Relaxed structures: RbGaF4

Films of RbGaF4 with (100) faces were cut to different thicknesses. Each has the bulk's composition, and bare surfaces. Indices refer to the conventional cell of the ordered crystal (I-4m2). The in-plane lattice was held at the bulk's, and all atoms relaxed.

RbGaF4 (I-4m2), relaxed in LDA (GPAW):
{"group": "I-4m2", "cell": {"a": 7.451, "c": 3.442}, "sites": [["F", "8i", 0, 0.2103, 0.7666], ["Ga", "2b", 0, 0, 0.5], ["Rb", "2c", 0, 0.5, 0.25]]}

The (100) surface of RbGaF4 (I-4m2), 3.7 Å film, relaxed in LDA (GPAW):
6
Lattice="7.4517 0 0 0 3.4405 0 0 0 16.0713" pbc="T T F"
F 3.726 1.003 6.873
Rb 0 1.002 8.036
F 1.893 2.722 8.036
Ga 3.726 2.729 8.036
F 5.559 2.722 8.036
F 3.726 1.003 9.199

The (100) surface of RbGaF4 (I-4m2), 7.4 Å film, relaxed in LDA (GPAW):
12
Lattice="7.4517 0 0 0 3.4405 0 0 0 19.7589" pbc="T T F"
F 3.726 1.207 6.635
Ga 3.726 2.997 7.624
F 1.925 2.688 7.73
F 5.526 2.688 7.73
Rb 0 0.914 8.435
F 3.726 0.687 9.142
F 0 2.408 10.616
Rb 3.726 2.634 11.324
F 1.8 0.968 12.029
F 5.651 0.968 12.029
Ga 0 1.277 12.135
F 0 2.927 13.124

The (100) surface of RbGaF4 (I-4m2), 11.1 Å film, relaxed in LDA (GPAW):
18
Lattice="7.4517 0 0 0 3.4405 0 0 0 23.4465" pbc="T T F"
F 3.726 1.067 6.713
F 1.897 2.91 7.426
F 5.555 2.91 7.426
Ga 3.726 2.767 7.58
Rb 0 1.222 8.049
F 3.726 2.151 9.312
F 0 3.161 10.225
F 1.631 1.35 11.723
F 5.821 1.35 11.723
Ga 0 2.125 11.723
Rb 3.726 3.223 11.723
F 0 3.161 13.222
F 3.726 2.151 14.134
Rb 0 1.222 15.398
Ga 3.726 2.767 15.866
F 1.897 2.91 16.02
F 5.555 2.91 16.02
F 3.726 1.067 16.734

The (100) surface of RbGaF4 (I-4m2), 14.8 Å film, relaxed in LDA (GPAW):
24
Lattice="7.4517 0 0 0 3.4405 0 0 0 27.1341" pbc="T T F"
F 3.726 1.065 6.592
F 1.89 2.814 7.207
F 5.562 2.814 7.207
Ga 3.726 2.782 7.415
Rb 0 1.098 7.91
F 3.726 2.62 9.229
F 0 2.898 10.109
F 1.608 1.056 11.644
F 5.844 1.056 11.644
Ga 0 1.892 11.624
Rb 3.726 2.829 11.797
F 0 2.88 13.156
F 3.726 1.16 13.978
Rb 0 1.109 15.337
Ga 3.726 0.171 15.51
F 2.118 2.776 15.49
F 5.334 2.776 15.49
F 3.726 1.178 17.025
F 0 0.9 17.905
Rb 3.726 2.818 19.224
Ga 0 1.062 19.719
F 1.836 1.093 19.927
F 5.616 1.093 19.927
F 0 2.786 20.542
